Relaxed structures: P4/nmm SrHCl(001) on F-43m ZnS(110)

6 cells of SrHCl(001) on 5 of ZnS(110), with [120] along [1-11]; the film is strained by +4.0% and −2.0% in the plane and −0.8% along its normal. The learned potential PET-MAD placed the film on the substrate, for up to three pairs of terminations. DFT then relaxed up to 6 Å on each side of the interface, with the rest of the substrate held and the rest of the film rigid, and the same atoms of each slab alone.

The interface (36 Cl, 36 H, 50 S, 36 Sr and 50 Zn atoms), relaxed in r2SCAN+rVV10:
208
Lattice="-7.595 5.3705 0 -3.7975 -10.7409 0 0 0 51.84" pbc="T T F"
S -7.597 -6.62 6.536
S -3.799 -6.62 6.536
S -7.597 -1.25 6.536
S -3.799 -1.25 6.536
S -7.597 4.121 6.536
Zn -5.699 -7.673 7.101
Zn -9.497 -2.303 7.101
Zn -5.699 -2.303 7.101
Zn -1.902 -2.303 7.101
Zn -5.699 3.068 7.101
Zn -7.593 -5.374 8.476
Zn -3.796 -5.375 8.476
Zn -7.593 -0.004 8.476
Zn -3.796 -0.004 8.476
Zn -7.593 5.366 8.476
S -5.695 -9.398 8.578
S -9.493 -4.027 8.578
S -5.695 -4.027 8.578
S -1.898 -4.027 8.578
S -5.695 1.343 8.578
S -7.594 -6.694 10.434
S -3.796 -6.694 10.434
S -7.594 -1.324 10.434
S -3.796 -1.323 10.434
S -7.594 4.047 10.434
Zn -5.695 -8.045 10.484
Zn -9.493 -2.675 10.484
Zn -5.695 -2.675 10.484
Zn -1.898 -2.675 10.484
Zn -5.695 2.696 10.484
Zn -7.595 -5.37 12.354
Zn -3.797 -5.37 12.354
S -9.494 -4.028 12.354
S -5.696 -4.028 12.354
S -1.899 -4.028 12.354
Zn -7.595 0 12.354
Zn -3.797 0 12.354
Zn 0 0 12.354
S -5.696 1.343 12.354
S -1.899 1.343 12.354
Zn -5.696 -8.056 14.253
S -7.595 -6.713 14.253
S -3.797 -6.713 14.253
Zn -9.494 -2.685 14.253
Zn -5.696 -2.685 14.253
Zn -1.899 -2.685 14.253
S -7.595 -1.343 14.253
S -3.797 -1.343 14.253
Zn -5.696 2.685 14.253
S -7.595 4.028 14.253
Zn -7.595 -5.37 16.152
Zn -3.797 -5.37 16.152
S -9.494 -4.028 16.152
S -5.696 -4.028 16.152
S -1.899 -4.028 16.152
Zn -7.595 0 16.152
Zn -3.797 0 16.152
Zn 0 0 16.152
S -5.696 1.343 16.152
S -1.899 1.343 16.152
Zn -5.696 -8.056 18.051
S -7.595 -6.713 18.051
S -3.797 -6.713 18.051
Zn -9.494 -2.685 18.051
Zn -5.696 -2.685 18.051
Zn -1.899 -2.685 18.051
S -7.595 -1.343 18.051
S -3.797 -1.343 18.051
Zn -5.696 2.685 18.051
S -7.595 4.028 18.051
Zn -3.803 -10.732 19.942
Zn -7.593 -5.37 19.937
Zn -3.804 -5.373 19.935
S -9.495 -4.024 19.949
S -1.9 -4.024 19.939
Zn -7.587 0.013 19.916
Zn -3.804 0.025 19.935
S -5.699 -9.374 19.978
S -5.696 -4.016 19.971
S -5.702 1.373 19.961
S -3.816 -6.745 21.836
Zn -1.885 -2.651 21.841
S -7.604 -1.384 21.788
S -3.795 -1.337 21.824
S -7.603 -6.704 21.86
Zn -9.505 -2.718 21.899
Zn -5.674 -2.684 21.927
Zn -5.702 2.673 21.936
S -7.582 4.065 21.872
Zn -5.737 -8.091 21.967
Zn -7.64 0.34 23.246
Zn -3.783 -5.005 23.288
Zn -7.563 -4.987 23.355
Zn -3.813 -10.38 23.464
Zn -3.815 0.179 23.538
S -1.896 -3.888 23.759
S -5.729 1.344 23.807
S -5.754 -9.325 23.915
S -9.478 -3.916 23.866
S -5.655 -3.918 23.886
Cl -3.82 -1.056 26.272
Cl -5.696 -6.501 26.554
Cl -3.752 -10.214 26.664
Cl -7.604 -2.892 26.732
Cl -1.873 -4.811 26.843
Cl -5.699 2.506 26.872
Sr -4.766 -3.828 27.626
Sr -2.83 1.545 27.624
Sr -2.835 -7.449 27.744
Sr -0.93 -2.062 27.749
Sr -8.53 -5.608 27.786
Sr -6.636 -0.248 27.758
H -2.886 -2.9 29.036
H -1.931 -0.26 29.047
H -4.748 -8.329 29.055
H -7.535 -7.416 29.096
H -3.833 -5.631 29.075
H -6.613 -4.725 29.086
H -9.501 -3.84 29.128
H -5.638 -2.039 29.06
H -8.53 -1.171 29.144
H -4.697 0.603 29.062
H -7.593 1.53 29.137
H -6.657 4.241 29.151
Sr -1.916 -4.732 30.449
Sr -3.812 -10.102 30.493
Sr -5.681 -6.525 30.477
Sr -7.571 -2.943 30.483
Sr -3.787 -1.15 30.498
Sr -5.669 2.425 30.452
Cl -2.841 -7.418 31.495
Cl -8.537 -5.628 31.495
Cl -4.739 -3.838 31.495
Cl -0.942 -2.048 31.495
Cl -6.638 -0.258 31.495
Cl -2.841 1.532 31.495
Cl -3.79 -10.104 33.535
Cl -5.689 -6.523 33.535
Cl -1.891 -4.733 33.535
Cl -7.587 -2.943 33.535
Cl -3.79 -1.153 33.535
Cl -5.689 2.428 33.535
Sr -2.841 -7.418 34.561
Sr -8.537 -5.628 34.561
Sr -4.739 -3.838 34.561
Sr -0.942 -2.048 34.561
Sr -6.638 -0.258 34.561
Sr -2.841 1.532 34.561
H -4.739 -8.313 35.958
H -7.588 -7.418 35.958
H -3.79 -5.628 35.958
H -6.638 -4.733 35.958
H -9.486 -3.838 35.958
H -2.841 -2.943 35.958
H -5.689 -2.048 35.958
H -8.537 -1.153 35.958
H -1.891 -0.258 35.958
H -4.739 0.637 35.958
H -7.588 1.532 35.958
H -6.638 4.218 35.958
Sr -3.79 -10.104 37.355
Sr -5.689 -6.523 37.355
Sr -1.891 -4.733 37.355
Sr -7.587 -2.943 37.355
Sr -3.79 -1.153 37.355
Sr -5.689 2.428 37.355
Cl -2.841 -7.418 38.381
Cl -8.537 -5.628 38.381
Cl -4.739 -3.838 38.381
Cl -0.942 -2.048 38.381
Cl -6.638 -0.258 38.381
Cl -2.841 1.532 38.381
Cl -3.79 -10.104 40.421
Cl -5.689 -6.523 40.421
Cl -1.891 -4.733 40.421
Cl -7.587 -2.943 40.421
Cl -3.79 -1.153 40.421
Cl -5.689 2.428 40.421
Sr -2.847 -7.415 41.461
Sr -8.544 -5.625 41.461
Sr -4.746 -3.835 41.461
Sr -0.949 -2.045 41.461
Sr -6.645 -0.254 41.461
Sr -2.848 1.536 41.461
H -4.744 -8.31 42.84
H -7.594 -7.415 42.841
H -3.796 -5.625 42.841
H -6.643 -4.73 42.84
H -9.493 -3.834 42.841
H -2.845 -2.94 42.84
H -5.695 -2.044 42.841
H -8.541 -1.15 42.84
H -1.898 -0.254 42.841
H -4.744 0.641 42.84
H -7.594 1.536 42.841
H -6.643 4.221 42.84
Sr -3.79 -10.097 44.227
Sr -5.689 -6.516 44.227
Sr -1.892 -4.726 44.227
Sr -7.588 -2.936 44.227
Sr -3.79 -1.146 44.227
Sr -5.689 2.434 44.227
Cl -2.839 -7.411 45.326
Cl -8.536 -5.62 45.326
Cl -4.738 -3.83 45.326
Cl -0.941 -2.04 45.326
Cl -6.637 -0.25 45.326
Cl -2.84 1.54 45.326

The strained slab of P4/nmm SrHCl(001) alone (36 Cl, 36 H and 36 Sr atoms), relaxed in r2SCAN+rVV10:
108
Lattice="-7.595 5.3705 0 -3.7975 -10.7409 0 0 0 32" pbc="T T F"
Cl -3.792 -10.111 6.634
Cl -5.689 -6.531 6.632
Cl -1.895 -4.741 6.631
Cl -7.592 -2.954 6.631
Cl -3.791 -1.16 6.632
Cl -5.687 2.42 6.633
Sr -2.848 -7.423 7.731
Sr -8.543 -5.633 7.735
Sr -4.746 -3.846 7.733
Sr -0.951 -2.053 7.732
Sr -6.644 -0.263 7.733
Sr -2.848 1.528 7.733
H -4.749 -8.324 9.118
H -7.594 -7.428 9.121
H -3.798 -5.639 9.119
H -6.649 -4.743 9.118
H -9.494 -3.848 9.12
H -2.852 -2.952 9.117
H -5.699 -2.058 9.118
H -8.546 -1.163 9.116
H -1.902 -0.269 9.118
H -4.75 0.627 9.118
H -7.597 1.522 9.118
H -6.648 4.207 9.118
Sr -3.796 -10.114 10.497
Sr -5.698 -6.535 10.498
Sr -1.898 -4.743 10.498
Sr -7.595 -2.952 10.499
Sr -3.799 -1.163 10.497
Sr -5.696 2.417 10.498
Cl -2.849 -7.431 11.538
Cl -8.545 -5.641 11.538
Cl -4.748 -3.851 11.538
Cl -0.95 -2.06 11.538
Cl -6.646 -0.27 11.538
Cl -2.849 1.52 11.538
Cl -3.798 -10.116 13.578
Cl -5.697 -6.536 13.578
Cl -1.899 -4.746 13.578
Cl -7.596 -2.955 13.578
Cl -3.798 -1.165 13.578
Cl -5.697 2.415 13.578
Sr -2.849 -7.431 14.604
Sr -8.545 -5.641 14.604
Sr -4.748 -3.851 14.604
Sr -0.95 -2.06 14.604
Sr -6.646 -0.27 14.604
Sr -2.849 1.52 14.604
H -4.748 -8.326 16.001
H -7.596 -7.431 16.001
H -3.798 -5.641 16.001
H -6.646 -4.746 16.001
H -9.495 -3.851 16.001
H -2.849 -2.955 16.001
H -5.697 -2.06 16.001
H -8.545 -1.165 16.001
H -1.899 -0.27 16.001
H -4.748 0.625 16.001
H -7.596 1.52 16.001
H -6.646 4.205 16.001
Sr -3.798 -10.116 17.398
Sr -5.697 -6.536 17.398
Sr -1.899 -4.746 17.398
Sr -7.596 -2.955 17.398
Sr -3.798 -1.165 17.398
Sr -5.697 2.415 17.398
Cl -2.849 -7.431 18.424
Cl -8.545 -5.641 18.424
Cl -4.748 -3.851 18.424
Cl -0.95 -2.06 18.424
Cl -6.646 -0.27 18.424
Cl -2.849 1.52 18.424
Cl -3.798 -10.116 20.463
Cl -5.697 -6.536 20.463
Cl -1.899 -4.746 20.463
Cl -7.596 -2.955 20.463
Cl -3.798 -1.165 20.463
Cl -5.697 2.415 20.463
Sr -2.856 -7.428 21.504
Sr -8.552 -5.637 21.504
Sr -4.754 -3.847 21.504
Sr -0.957 -2.057 21.504
Sr -6.653 -0.267 21.504
Sr -2.856 1.523 21.504
H -4.752 -8.323 22.883
H -7.602 -7.427 22.883
H -3.804 -5.637 22.883
H -6.651 -4.742 22.883
H -9.501 -3.847 22.883
H -2.853 -2.952 22.883
H -5.703 -2.057 22.883
H -8.55 -1.162 22.883
H -1.906 -0.267 22.883
H -4.752 0.628 22.883
H -7.602 1.523 22.883
H -6.651 4.208 22.883
Sr -3.799 -10.109 24.27
Sr -5.697 -6.529 24.27
Sr -1.9 -4.739 24.27
Sr -7.596 -2.948 24.27
Sr -3.799 -1.158 24.27
Sr -5.697 2.422 24.27
Cl -2.848 -7.423 25.369
Cl -8.544 -5.633 25.369
Cl -4.747 -3.843 25.369
Cl -0.949 -2.053 25.369
Cl -6.645 -0.262 25.369
Cl -2.848 1.528 25.369
